Relaxed structures from a DFT study of a free-standing (100) film of 12 cation layers cut from rock salt (Fm-3m) GaN; bare

They can include metastable forms, forms that only their symmetry keeps from distorting, and reference structures, such as a clean host or a free molecule. Many lattices were held, and may come from another functional. Learned potentials proposed many of the starting structures, and made any amorphous part.

A bulk crystal (GaN), relaxed in r2SCAN+rVV10 with the lattice free:
{"group": "Fm-3m", "cell": {"a": 4.218}, "sites": [["Ga", "4a", 0, 0, 0], ["N", "4b", 0, 0, 0.5]]}

A film (12 Ga and 12 N atoms), relaxed in r2SCAN+rVV10:
24
Lattice="2.9824 0 0 0 2.9824 0 0 0 37.2" pbc="T T F"
N 2.976 2.98 7.004
Ga 1.484 1.488 7.059
N 1.485 1.489 9.126
Ga 2.975 2.98 9.113
Ga 1.485 1.488 11.229
N 2.976 2.98 11.227
N 1.486 1.488 13.334
Ga 2.976 2.98 13.334
Ga 1.486 1.488 15.44
N 2.977 2.979 15.44
N 1.487 1.488 17.547
Ga 2.978 2.979 17.547
Ga 1.488 1.488 19.653
N 2.979 2.979 19.653
N 1.489 1.487 21.76
Ga 2.98 2.979 21.76
Ga 1.489 1.487 23.866
N 2.98 2.978 23.866
N 1.489 1.486 25.973
Ga 2.981 2.978 25.971
Ga 1.49 1.486 28.087
N 2.98 2.977 28.074
Ga 2.981 2.977 30.141
N 1.489 1.486 30.196
